Relaxed structures: Fm-3m Li2S(110) on I-42d CuInS2(101)

3 cells of Li2S(110) on 2 of CuInS2(101), with [001] along [010]; the film is strained by +3.2% and −2.9% in the plane and +0.2% along its normal. The learned potential PET-MAD placed the film on the substrate, for up to three pairs of terminations. DFT then relaxed up to 6 Å on each side of the interface, with the rest of the substrate held and the rest of the film rigid, and the same atoms of each slab alone.

The interface (20 Cu, 20 In, 54 Li and 67 S atoms), relaxed in r2SCAN+rVV10:
161
Lattice="5.4971 0 0 0 12.3887 0 0 0 56" pbc="T T F"
S 1.465 2.058 7.277
S 4.213 8.253 7.277
Cu 5.491 0.662 7.913
Cu 2.743 6.857 7.913
Cu 0.31 3.42 8.565
Cu 3.058 9.614 8.565
S 1.242 5.568 8.744
S 3.99 11.762 8.744
In 2.645 1.441 9.325
In 5.393 7.635 9.325
S 4.224 3.237 10.108
S 1.476 9.432 10.108
In 2.75 5.154 10.693
In 0.001 11.348 10.693
S 1.394 0.859 11.432
S 4.143 7.053 11.432
Cu 0.013 2.629 11.915
Cu 2.761 8.823 11.915
S 1.215 4.486 12.526
S 3.963 10.68 12.526
Cu 2.748 0.145 13.142
Cu 0 6.339 13.142
S 4.123 1.927 13.615
S 1.374 8.122 13.615
In 2.748 3.852 14.374
In 0 10.046 14.374
S 4.282 5.705 14.99
S 1.534 11.899 14.99
In 0 1.364 15.605
In 2.748 7.559 15.605
S 1.374 3.289 16.364
S 4.123 9.483 16.364
Cu 0 5.071 16.837
Cu 2.748 11.266 16.837
S 3.963 0.73 17.453
S 1.215 6.925 17.453
Cu 2.748 2.584 18.069
Cu 0 8.778 18.069
S 4.123 4.367 18.541
S 1.374 10.561 18.541
In 0 0.097 19.3
In 2.748 6.291 19.3
S 1.534 1.95 19.916
S 4.282 8.144 19.916
In 0 3.803 20.532
In 2.748 9.998 20.532
S 1.374 5.728 21.29
S 4.123 11.922 21.29
Cu 2.748 1.316 21.763
Cu 0 7.51 21.763
S 3.963 3.17 22.379
S 1.215 9.364 22.379
Cu 2.748 5.023 22.995
Cu 0 11.217 22.995
S 1.374 0.611 23.468
S 4.123 6.806 23.468
In 0 2.536 24.226
In 2.748 8.73 24.226
S 1.534 4.389 24.842
S 4.282 10.584 24.842
In 2.748 0.048 25.458
In 0 6.243 25.458
S 4.151 1.989 26.173
S 1.378 8.124 26.254
Cu 2.873 3.829 26.601
Cu 5.402 9.828 26.71
S 1.088 11.772 27.127
S 4.013 5.632 27.445
Cu 0.185 1.398 27.801
Cu 2.555 7.358 28.133
S 1.62 3.082 28.33
S 3.946 9.184 28.363
In 2.52 11.104 28.993
In 0.175 4.945 29.203
S 4.172 0.488 29.309
S 1.218 7.032 30.057
In 2.978 2.353 30.346
In 5.071 8.92 30.539
S 1.017 10.876 30.909
S 5.239 3.328 31.037
Li 5.108 0.368 31.489
Li 1.916 7.02 32.461
S 3.533 8.889 32.504
S 2.931 1.164 32.676
Li 2.275 11.148 32.839
Li 1.464 3.269 32.858
Li 4.499 6.781 32.941
S 2.981 5.051 32.978
Li 4.212 3.15 33.125
Li 4.68 9.225 34.61
Li 4.539 0.842 34.73
S 0.549 11.241 34.706
Li 1.713 0.98 34.794
S 0.463 7.123 34.757
Li 1.819 9.116 34.792
S 0.314 2.98 34.881
Li 1.718 5.085 34.903
Li 4.475 5.061 34.897
S 3.221 9.184 36.729
Li 4.614 11.225 36.732
S 3.18 0.905 36.759
Li 1.789 2.978 36.805
Li 4.494 2.968 36.844
Li 1.829 7.128 36.797
Li 4.563 7.147 36.767
Li 1.844 11.24 36.756
S 3.159 5.058 36.855
Li 1.806 0.919 38.797
Li 4.561 0.919 38.797
S 0.435 2.984 38.797
Li 1.806 5.049 38.797
Li 4.561 5.049 38.797
S 0.435 7.114 38.797
Li 1.806 9.178 38.797
Li 4.561 9.178 38.797
S 0.435 11.243 38.797
S 3.184 0.919 40.801
Li 1.812 2.984 40.801
Li 4.555 2.984 40.801
S 3.184 5.049 40.801
Li 1.812 7.114 40.801
Li 4.555 7.113 40.801
S 3.184 9.178 40.801
Li 1.812 11.243 40.801
Li 4.555 11.243 40.801
Li 1.806 0.919 42.806
Li 4.561 0.919 42.806
S 0.435 2.984 42.805
Li 1.806 5.049 42.806
Li 4.561 5.049 42.806
S 0.435 7.114 42.805
Li 1.806 9.178 42.806
Li 4.561 9.178 42.806
S 0.435 11.243 42.805
S 3.183 0.92 44.785
Li 1.82 2.984 44.798
Li 4.545 2.985 44.798
S 3.183 5.049 44.785
Li 1.82 7.113 44.798
Li 4.545 7.114 44.798
S 3.183 9.179 44.785
Li 1.82 11.243 44.798
Li 4.545 11.244 44.798
Li 1.813 0.919 46.794
Li 4.542 0.919 46.798
S 0.432 2.984 46.819
Li 1.813 5.048 46.794
Li 4.542 5.049 46.798
S 0.432 7.114 46.819
Li 1.813 9.178 46.794
Li 4.542 9.178 46.798
S 0.432 11.243 46.819
Li 1.948 2.986 48.687
Li 4.409 2.985 48.687
Li 1.948 7.116 48.687
Li 4.409 7.114 48.687
Li 1.948 11.245 48.687
Li 4.409 11.244 48.687
S 3.179 0.919 48.78
S 3.179 5.049 48.78
S 3.179 9.178 48.78

The strained slab of Fm-3m Li2S(110) alone (54 Li and 27 S atoms), relaxed in r2SCAN+rVV10:
81
Lattice="5.4971 0 0 0 12.3887 0 0 0 30.24" pbc="T T F"
S 3.179 0.914 7.128
S 3.179 5.044 7.128
S 3.179 9.173 7.128
Li 1.938 2.979 7.208
Li 4.418 2.979 7.209
Li 1.938 7.109 7.208
Li 4.418 7.108 7.209
Li 1.938 11.239 7.208
Li 4.418 11.238 7.209
Li 1.81 0.914 9.104
Li 4.548 0.914 9.103
S 0.431 2.979 9.081
Li 1.81 5.043 9.104
Li 4.548 5.043 9.103
S 0.431 7.108 9.081
Li 1.81 9.173 9.104
Li 4.548 9.173 9.103
S 0.431 11.238 9.081
S 3.181 0.914 11.122
Li 1.815 2.979 11.111
Li 4.546 2.978 11.112
S 3.181 5.043 11.122
Li 1.815 7.108 11.111
Li 4.546 7.108 11.112
S 3.181 9.173 11.122
Li 1.815 11.238 11.111
Li 4.546 11.237 11.112
Li 1.805 0.913 13.116
Li 4.559 0.914 13.116
S 0.433 2.978 13.115
Li 1.805 5.043 13.116
Li 4.559 5.043 13.116
S 0.433 7.108 13.115
Li 1.805 9.173 13.116
Li 4.559 9.173 13.116
S 0.433 11.238 13.115
S 3.182 0.914 15.12
Li 1.811 2.979 15.12
Li 4.553 2.978 15.12
S 3.182 5.043 15.12
Li 1.811 7.108 15.12
Li 4.553 7.108 15.12
S 3.182 9.173 15.12
Li 1.811 11.238 15.12
Li 4.553 11.237 15.12
Li 1.805 0.913 17.124
Li 4.559 0.914 17.125
S 0.433 2.978 17.124
Li 1.805 5.043 17.124
Li 4.559 5.043 17.125
S 0.433 7.108 17.124
Li 1.805 9.173 17.124
Li 4.559 9.173 17.125
S 0.433 11.238 17.124
S 3.181 0.914 19.104
Li 1.818 2.978 19.117
Li 4.544 2.979 19.117
S 3.181 5.044 19.104
Li 1.818 7.108 19.117
Li 4.544 7.109 19.117
S 3.181 9.173 19.104
Li 1.818 11.237 19.117
Li 4.544 11.238 19.117
Li 1.811 0.913 21.113
Li 4.54 0.913 21.116
S 0.43 2.978 21.138
Li 1.811 5.043 21.113
Li 4.54 5.043 21.116
S 0.43 7.108 21.138
Li 1.811 9.172 21.113
Li 4.54 9.173 21.116
S 0.43 11.238 21.138
Li 1.946 2.981 23.005
Li 4.407 2.979 23.005
Li 1.946 7.11 23.005
Li 4.407 7.109 23.005
Li 1.946 11.24 23.005
Li 4.407 11.238 23.005
S 3.177 0.913 23.099
S 3.177 5.043 23.099
S 3.177 9.173 23.099

The interface (20 Cu, 20 In, 54 Li and 67 S atoms), relaxed in r2SCAN+rVV10:
161
Lattice="5.4971 0 0 0 12.3887 0 0 0 56" pbc="T T F"
S 1.353 5.666 7.261
S 4.101 11.86 7.261
In 3.139 1.217 8.545
S 4.359 3.288 8.461
In 0.39 7.411 8.545
S 1.611 9.483 8.461
In 2.766 5.019 9.126
In 0.017 11.214 9.126
S 1.266 0.827 10.043
S 4.014 7.021 10.043
Cu 5.394 2.672 10.401
Cu 2.646 8.867 10.401
S 1.237 4.461 11.045
S 3.985 10.655 11.045
Cu 2.767 0.115 11.647
Cu 0.018 6.309 11.647
S 4.109 1.922 12.157
S 1.361 8.117 12.157
In 2.748 3.852 12.905
In 0 10.046 12.905
S 4.282 5.705 13.521
S 1.534 11.899 13.521
In 0 1.364 14.136
In 2.748 7.559 14.136
S 1.374 3.289 14.895
S 4.123 9.483 14.895
Cu 0 5.071 15.368
Cu 2.748 11.266 15.368
S 3.963 0.73 15.984
S 1.215 6.925 15.984
Cu 2.748 2.584 16.6
Cu 0 8.778 16.6
S 4.123 4.367 17.072
S 1.374 10.561 17.072
In 0 0.097 17.831
In 2.748 6.291 17.831
S 1.534 1.95 18.447
S 4.282 8.144 18.447
In 0 3.803 19.063
In 2.748 9.998 19.063
S 1.374 5.728 19.822
S 4.123 11.922 19.822
Cu 2.748 1.316 20.294
Cu 0 7.51 20.294
S 3.963 3.17 20.91
S 1.215 9.364 20.91
Cu 2.748 5.023 21.526
Cu 0 11.217 21.526
S 1.374 0.611 21.999
S 4.123 6.806 21.999
In 0 2.536 22.758
In 2.748 8.73 22.758
S 1.534 4.389 23.373
S 4.282 10.584 23.373
In 2.748 0.048 23.989
In 0 6.243 23.989
S 4.123 1.972 24.748
S 1.374 8.167 24.748
Cu 2.748 3.755 25.221
Cu 0 9.95 25.221
S 3.963 5.609 25.836
S 1.215 11.803 25.836
Cu 0.041 1.307 26.436
Cu 2.67 7.391 26.499
S 4.123 9.168 26.845
S 1.356 3.093 26.963
In 2.847 11.141 27.556
In 5.454 4.998 27.76
S 4.131 0.737 28.177
S 1.651 6.733 28.462
In 0.163 8.682 28.714
In 2.51 2.46 29.085
S 1.471 10.629 29.529
Cu 0.183 0.027 29.562
S 3.954 4.482 29.732
Cu 3.026 6.47 30.458
S 0.917 1.68 30.842
S 4.466 8.241 30.755
Cu 3.132 10.03 30.887
Cu 4.622 2.894 31.156
Li 0.944 8.203 32.361
Li 4.566 0.597 32.757
Li 1.89 0.69 32.783
Li 1.631 4.431 32.778
S 2.671 6.561 32.817
S 3.116 11.076 32.843
S 3.282 2.672 32.95
Li 4.224 4.809 32.967
Li 3.825 8.798 33.063
S 0.172 8.753 34.705
Li 1.649 10.821 34.675
S 0.377 0.558 34.788
Li 1.732 2.596 34.846
S 0.256 4.653 34.81
Li 1.512 6.699 34.844
Li 4.3 6.703 34.806
Li 4.453 10.92 34.785
Li 4.529 2.581 34.908
Li 1.685 0.507 36.801
Li 4.413 0.514 36.788
S 3.039 2.591 36.835
Li 1.649 4.653 36.812
Li 4.37 4.661 36.815
S 2.986 6.725 36.801
Li 1.61 8.8 36.759
Li 4.357 8.788 36.781
S 3.017 10.839 36.78
S 0.267 0.524 38.807
Li 1.638 2.589 38.807
Li 4.393 2.589 38.807
S 0.267 4.654 38.807
Li 1.638 6.719 38.807
Li 4.393 6.719 38.807
S 0.267 8.784 38.807
Li 1.638 10.848 38.807
Li 4.393 10.848 38.807
Li 1.644 0.525 40.812
Li 4.387 0.524 40.811
S 3.015 2.589 40.811
Li 1.644 4.654 40.812
Li 4.387 4.654 40.811
S 3.015 6.719 40.811
Li 1.644 8.784 40.812
Li 4.387 8.783 40.811
S 3.015 10.848 40.811
S 0.267 0.524 42.815
Li 1.638 2.589 42.816
Li 4.393 2.589 42.816
S 0.267 4.654 42.815
Li 1.638 6.719 42.816
Li 4.393 6.719 42.816
S 0.267 8.784 42.815
Li 1.638 10.848 42.816
Li 4.393 10.848 42.816
Li 1.651 0.524 44.808
Li 4.377 0.525 44.808
S 3.014 2.59 44.795
Li 1.651 4.654 44.808
Li 4.377 4.655 44.808
S 3.014 6.719 44.795
Li 1.651 8.783 44.808
Li 4.377 8.784 44.808
S 3.014 10.849 44.795
S 0.263 0.524 46.829
Li 1.645 2.589 46.804
Li 4.374 2.589 46.808
S 0.263 4.654 46.829
Li 1.645 6.718 46.804
Li 4.374 6.719 46.808
S 0.263 8.784 46.829
Li 1.645 10.848 46.804
Li 4.374 10.848 46.808
Li 1.78 0.527 48.697
Li 4.24 0.525 48.697
Li 1.78 4.656 48.697
Li 4.24 4.655 48.697
Li 1.78 8.786 48.697
Li 4.24 8.784 48.697
S 3.011 2.589 48.79
S 3.011 6.719 48.79
S 3.011 10.848 48.79
